Relaxed structures from a DFT study of HCOOH adsorbed on Mo(110) precovered with 2.3 (Cp) per nm²

They can include metastable forms and reference structures, such as a clean host or a free molecule. Learned potentials proposed many of the starting structures, and made any amorphous part.

A slab (C21H22Mo100O2), relaxed in rev-vdW-DF2 with the first 50 atoms held:
145
Lattice="13.6343 0 0 -4.5448 12.8545 0 0 0 22.5" pbc="T T F"
Mo 0 0 6
Mo 2.727 0 6
Mo 5.454 0 6
Mo 8.181 0 6
Mo 10.907 0 6
Mo -0.909 2.571 6
Mo 1.818 2.571 6
Mo 4.545 2.571 6
Mo 7.272 2.571 6
Mo 9.998 2.571 6
Mo -1.818 5.142 6
Mo 0.909 5.142 6
Mo 3.636 5.142 6
Mo 6.363 5.142 6
Mo 9.089 5.142 6
Mo -2.727 7.713 6
Mo 0 7.713 6
Mo 2.727 7.713 6
Mo 5.454 7.713 6
Mo 8.181 7.713 6
Mo -3.636 10.284 6
Mo -0.909 10.284 6
Mo 1.818 10.284 6
Mo 4.545 10.284 6
Mo 7.272 10.284 6
Mo 0.909 1.286 8.226
Mo 3.636 1.286 8.226
Mo 6.363 1.286 8.226
Mo 9.089 1.286 8.226
Mo 11.816 1.286 8.226
Mo 0 3.856 8.226
Mo 2.727 3.856 8.226
Mo 5.454 3.856 8.226
Mo 8.181 3.856 8.226
Mo 10.907 3.856 8.226
Mo -0.909 6.427 8.226
Mo 1.818 6.427 8.226
Mo 4.545 6.427 8.226
Mo 7.272 6.427 8.226
Mo 9.999 6.427 8.226
Mo -1.818 8.998 8.226
Mo 0.909 8.998 8.226
Mo 3.636 8.998 8.226
Mo 6.363 8.998 8.226
Mo 9.089 8.998 8.226
Mo -2.727 11.569 8.226
Mo 0 11.569 8.226
Mo 2.727 11.569 8.226
Mo 5.454 11.569 8.226
Mo 8.181 11.569 8.226
Mo 10.912 0.022 10.427
Mo -0.878 2.577 10.431
Mo 10.002 2.589 10.44
Mo 0.902 5.133 10.435
Mo 2.735 7.727 10.444
Mo 8.195 7.698 10.421
Mo 4.551 10.292 10.399
Mo 9.974 10.283 10.42
Mo -1.817 12.827 10.44
Mo 0.001 0.003 10.45
Mo 5.431 0.009 10.459
Mo 1.843 2.558 10.473
Mo 4.577 2.56 10.45
Mo 7.289 2.569 10.471
Mo 3.625 5.144 10.472
Mo 6.36 5.138 10.468
Mo 9.072 5.149 10.459
Mo 11.804 5.148 10.465
Mo -2.729 7.732 10.456
Mo 0.023 7.7 10.46
Mo 5.468 7.7 10.456
Mo -0.908 10.26 10.467
Mo 1.808 10.3 10.47
Mo 7.272 10.283 10.475
Mo 3.619 12.849 10.472
Mo 2.739 3.843 12.54
Mo 6.342 8.983 12.525
Mo 2.676 11.566 12.533
Mo 9.17 1.266 12.646
Mo 11.817 1.263 12.608
Mo 0.005 3.833 12.562
Mo 5.468 3.855 12.586
Mo 10.909 3.869 12.552
Mo -0.935 6.41 12.558
Mo -1.785 8.96 12.55
Mo 3.615 8.951 12.586
Mo -2.733 11.578 12.582
Mo 0.94 1.27 12.656
Mo 3.643 1.283 12.697
Mo 6.387 1.306 12.718
Mo 8.243 3.827 12.655
Mo 1.787 6.385 12.705
Mo 4.53 6.445 12.684
Mo 10.015 6.428 12.678
Mo 7.291 6.459 12.709
Mo 0.94 8.993 12.713
Mo 9.096 8.998 12.68
Mo 5.43 11.518 12.67
Mo -0.042 11.551 12.702
Mo 8.137 11.591 12.654
C 6.513 2.916 14.459
C 11.854 0.213 14.647
C 10.594 1.038 14.613
C 3.772 7.822 14.634
C 7.441 8.247 14.632
C 2.551 8.711 14.638
C 9.461 0.075 14.702
C 2.113 1.152 14.748
C 3.27 6.43 14.748
C 6.874 11.652 14.729
C -1.635 11.763 14.653
C -2.877 12.598 14.659
O 6.541 1.602 14.762
C 8.86 6.419 14.805
C 9.679 7.632 14.785
C 1.381 7.804 14.757
C 8.799 8.795 14.827
C -0.496 12.703 14.754
C 3.546 1.193 14.928
O 7.772 3.582 14.872
C 1.838 6.447 14.944
C 7.45 6.796 14.868
H 6.56 8.848 14.914
C 5.439 11.597 14.903
H 5.693 3.491 14.973
H 8.474 0.351 15.09
H 1.48 1.952 15.149
H 10.58 1.952 15.217
H 9.221 5.48 15.221
H 3.874 5.619 15.165
H 10.685 7.656 15.205
H 0.422 8.128 15.173
H 2.578 9.621 15.248
H -1.626 10.83 15.224
H 7.506 10.882 15.174
H 0.481 12.428 15.16
H 12.665 0.557 15.296
H 8.299 2.879 15.309
H 4.618 8.123 15.26
H -3.73 12.259 15.254
H 4.092 1.988 15.429
H 1.265 5.659 15.428
H 4.901 10.793 15.405
H 6.723 6.266 15.487
H 9.027 9.657 15.459

A slab (C21H22Mo100O2), relaxed in rev-vdW-DF2 with the first 50 atoms held:
145
Lattice="13.6343 0 0 -4.5448 12.8545 0 0 0 22.5" pbc="T T F"
Mo 0 0 6
Mo 2.727 0 6
Mo 5.454 0 6
Mo 8.181 0 6
Mo 10.907 0 6
Mo -0.909 2.571 6
Mo 1.818 2.571 6
Mo 4.545 2.571 6
Mo 7.272 2.571 6
Mo 9.998 2.571 6
Mo -1.818 5.142 6
Mo 0.909 5.142 6
Mo 3.636 5.142 6
Mo 6.363 5.142 6
Mo 9.089 5.142 6
Mo -2.727 7.713 6
Mo 0 7.713 6
Mo 2.727 7.713 6
Mo 5.454 7.713 6
Mo 8.181 7.713 6
Mo -3.636 10.284 6
Mo -0.909 10.284 6
Mo 1.818 10.284 6
Mo 4.545 10.284 6
Mo 7.272 10.284 6
Mo 0.909 1.286 8.226
Mo 3.636 1.286 8.226
Mo 6.363 1.286 8.226
Mo 9.089 1.286 8.226
Mo 11.816 1.286 8.226
Mo 0 3.856 8.226
Mo 2.727 3.856 8.226
Mo 5.454 3.856 8.226
Mo 8.181 3.856 8.226
Mo 10.907 3.856 8.226
Mo -0.909 6.427 8.226
Mo 1.818 6.427 8.226
Mo 4.545 6.427 8.226
Mo 7.272 6.427 8.226
Mo 9.999 6.427 8.226
Mo -1.818 8.998 8.226
Mo 0.909 8.998 8.226
Mo 3.636 8.998 8.226
Mo 6.363 8.998 8.226
Mo 9.089 8.998 8.226
Mo -2.727 11.569 8.226
Mo 0 11.569 8.226
Mo 2.727 11.569 8.226
Mo 5.454 11.569 8.226
Mo 8.181 11.569 8.226
Mo 10.921 0.013 10.434
Mo -0.878 2.564 10.424
Mo 0.88 5.134 10.421
Mo 9.087 5.133 10.429
Mo -2.715 7.728 10.448
Mo 5.45 7.73 10.443
Mo -0.901 10.283 10.44
Mo 4.551 10.298 10.409
Mo 9.979 10.28 10.438
Mo -1.821 12.837 10.443
Mo -4.541 12.853 10.446
Mo 5.435 0.012 10.46
Mo 1.847 2.567 10.476
Mo 4.57 2.564 10.459
Mo 7.287 2.567 10.468
Mo 10.004 2.581 10.454
Mo 3.627 5.143 10.467
Mo 6.348 5.147 10.48
Mo 11.801 5.146 10.469
Mo 0.009 7.721 10.46
Mo 2.738 7.717 10.458
Mo 8.194 7.69 10.453
Mo 1.802 10.292 10.483
Mo 7.274 10.276 10.482
Mo 3.625 12.85 10.469
Mo -0.03 3.83 12.535
Mo 10.916 3.821 12.541
Mo 6.381 8.93 12.548
Mo 2.695 11.576 12.543
Mo 11.822 1.235 12.615
Mo 2.756 3.91 12.587
Mo 5.48 3.853 12.594
Mo 1.755 6.378 12.576
Mo 7.235 6.441 12.556
Mo -1.828 8.944 12.597
Mo 3.578 8.949 12.604
Mo -2.724 11.604 12.578
Mo 0.947 1.289 12.653
Mo 3.655 1.309 12.688
Mo 6.406 1.308 12.726
Mo 9.172 1.25 12.654
Mo 8.233 3.851 12.65
Mo -0.949 6.431 12.677
Mo 9.968 6.376 12.681
Mo 0.96 9.031 12.676
Mo 9.14 8.984 12.679
Mo 5.428 11.496 12.67
Mo -0.026 11.56 12.693
Mo 8.146 11.575 12.675
Mo 4.587 6.446 12.78
C 6.54 2.963 14.47
C 11.877 0.127 14.642
C 10.63 0.981 14.619
C -1.749 7.864 14.648
C 2.518 8.351 14.623
C -3.015 8.69 14.622
C -1.557 11.816 14.633
C 9.479 0.038 14.702
C 2.132 1.183 14.732
C 2.749 5.972 14.74
C -2.184 6.45 14.749
C 1.769 7.061 14.714
C 9.497 7.726 14.734
C 3.982 7.973 14.675
C 6.867 11.573 14.737
C -2.825 12.618 14.65
C -0.445 12.783 14.741
O 6.591 1.647 14.764
C 3.565 1.259 14.915
O 7.801 3.644 14.874
C 10.017 6.395 14.926
C 4.097 6.524 14.902
C 5.43 11.549 14.903
H 5.725 3.523 15.004
H 8.5 0.331 15.097
H 1.48 1.968 15.133
H 8.516 8.001 15.13
H 0.536 12.528 15.149
H 10.635 1.879 15.249
H 2.495 4.988 15.155
H -1.547 5.657 15.155
H 4.704 8.63 15.17
H -3.044 9.596 15.235
H 7.482 10.78 15.175
H -1.515 10.892 15.215
H 12.695 0.456 15.291
H 8.338 2.942 15.3
H 0.856 6.989 15.309
H -0.926 8.215 15.281
H 2.201 9.18 15.27
H -3.656 12.259 15.265
H 4.092 2.067 15.418
H 9.467 5.576 15.384
H 4.875 10.764 15.414
H 4.826 6.093 15.591

A slab (C21H22Mo100O2), relaxed in rev-vdW-DF2 with the first 50 atoms held:
145
Lattice="13.6343 0 0 -4.5448 12.8545 0 0 0 22.5" pbc="T T F"
Mo 0 0 6
Mo 2.727 0 6
Mo 5.454 0 6
Mo 8.181 0 6
Mo 10.907 0 6
Mo -0.909 2.571 6
Mo 1.818 2.571 6
Mo 4.545 2.571 6
Mo 7.272 2.571 6
Mo 9.998 2.571 6
Mo -1.818 5.142 6
Mo 0.909 5.142 6
Mo 3.636 5.142 6
Mo 6.363 5.142 6
Mo 9.089 5.142 6
Mo -2.727 7.713 6
Mo 0 7.713 6
Mo 2.727 7.713 6
Mo 5.454 7.713 6
Mo 8.181 7.713 6
Mo -3.636 10.284 6
Mo -0.909 10.284 6
Mo 1.818 10.284 6
Mo 4.545 10.284 6
Mo 7.272 10.284 6
Mo 0.909 1.286 8.226
Mo 3.636 1.286 8.226
Mo 6.363 1.286 8.226
Mo 9.089 1.286 8.226
Mo 11.816 1.286 8.226
Mo 0 3.856 8.226
Mo 2.727 3.856 8.226
Mo 5.454 3.856 8.226
Mo 8.181 3.856 8.226
Mo 10.907 3.856 8.226
Mo -0.909 6.427 8.226
Mo 1.818 6.427 8.226
Mo 4.545 6.427 8.226
Mo 7.272 6.427 8.226
Mo 9.999 6.427 8.226
Mo -1.818 8.998 8.226
Mo 0.909 8.998 8.226
Mo 3.636 8.998 8.226
Mo 6.363 8.998 8.226
Mo 9.089 8.998 8.226
Mo -2.727 11.569 8.226
Mo 0 11.569 8.226
Mo 2.727 11.569 8.226
Mo 5.454 11.569 8.226
Mo 8.181 11.569 8.226
Mo 10.898 0.016 10.416
Mo 10.016 2.581 10.444
Mo 6.36 5.112 10.425
Mo 9.084 5.133 10.442
Mo 0.014 7.708 10.427
Mo 5.446 7.699 10.435
Mo 8.171 7.695 10.436
Mo 9.991 10.277 10.397
Mo -1.826 12.84 10.437
Mo 5.436 0.012 10.465
Mo 13.622 0.01 10.454
Mo -0.886 2.576 10.455
Mo 1.835 2.565 10.456
Mo 4.571 2.564 10.458
Mo 7.293 2.562 10.467
Mo 0.885 5.15 10.459
Mo 3.62 5.15 10.462
Mo 11.797 5.151 10.47
Mo 2.717 7.734 10.455
Mo 10.906 7.709 10.482
Mo -0.899 10.274 10.457
Mo 1.813 10.303 10.467
Mo 4.563 10.268 10.467
Mo 7.268 10.283 10.483
Mo 3.627 12.837 10.466
Mo -1.824 9.008 12.536
Mo 2.711 11.558 12.547
Mo 8.178 11.556 12.534
Mo 9.148 1.274 12.626
Mo 8.217 3.835 12.642
Mo 0.024 3.856 12.555
Mo 2.729 3.89 12.553
Mo 5.463 3.882 12.58
Mo 10.902 3.893 12.563
Mo 4.532 6.429 12.56
Mo 7.281 6.444 12.574
Mo 3.674 8.986 12.578
Mo -2.705 11.6 12.576
Mo 0.932 1.258 12.68
Mo 3.646 1.321 12.679
Mo 6.404 1.307 12.719
Mo 11.843 1.305 12.674
Mo -0.888 6.448 12.725
Mo 1.84 6.443 12.687
Mo 9.947 6.412 12.695
Mo 6.348 8.931 12.696
Mo 0.91 9.008 12.691
Mo 9.106 9.029 12.679
Mo -0.029 11.594 12.68
Mo 5.481 11.585 12.737
C 6.527 2.942 14.438
C 8.352 6.659 14.622
C 7.106 7.504 14.626
C -0.79 8.219 14.648
C -1.632 11.839 14.642
C -2.877 12.684 14.64
C 9.452 0.214 14.748
C 2.123 1.235 14.74
C 10.407 1.35 14.709
C 9.49 7.592 14.745
C 7.062 12.196 14.655
C -0.491 12.779 14.743
C 11.77 0.805 14.799
O 6.523 1.635 14.758
C 0.691 6.437 14.806
C 1.473 7.682 14.788
C 0.546 8.812 14.839
C 7.555 8.906 14.751
C 3.556 1.267 14.917
H 5.701 3.544 14.916
O 7.785 3.591 14.868
C -0.729 6.77 14.88
H -1.688 8.792 14.933
C 8.992 8.939 14.92
C 5.662 11.828 14.894
H 7.874 11.529 14.982
H 1.496 2.035 15.148
H 0.486 12.504 15.148
H 8.442 0.315 15.152
H 10.191 2.315 15.177
H 1.083 5.512 15.233
H 8.346 5.73 15.194
H 6.246 7.16 15.208
H 10.435 7.284 15.197
H 2.475 7.74 15.214
H 6.921 9.67 15.204
H -3.729 12.353 15.239
H 8.287 2.885 15.328
H -1.628 10.934 15.257
H 4.105 2.066 15.408
H 9.536 9.734 15.431
H 12.512 1.242 15.472
H -1.43 6.207 15.498
H 0.727 9.692 15.458
H 5.323 10.997 15.514
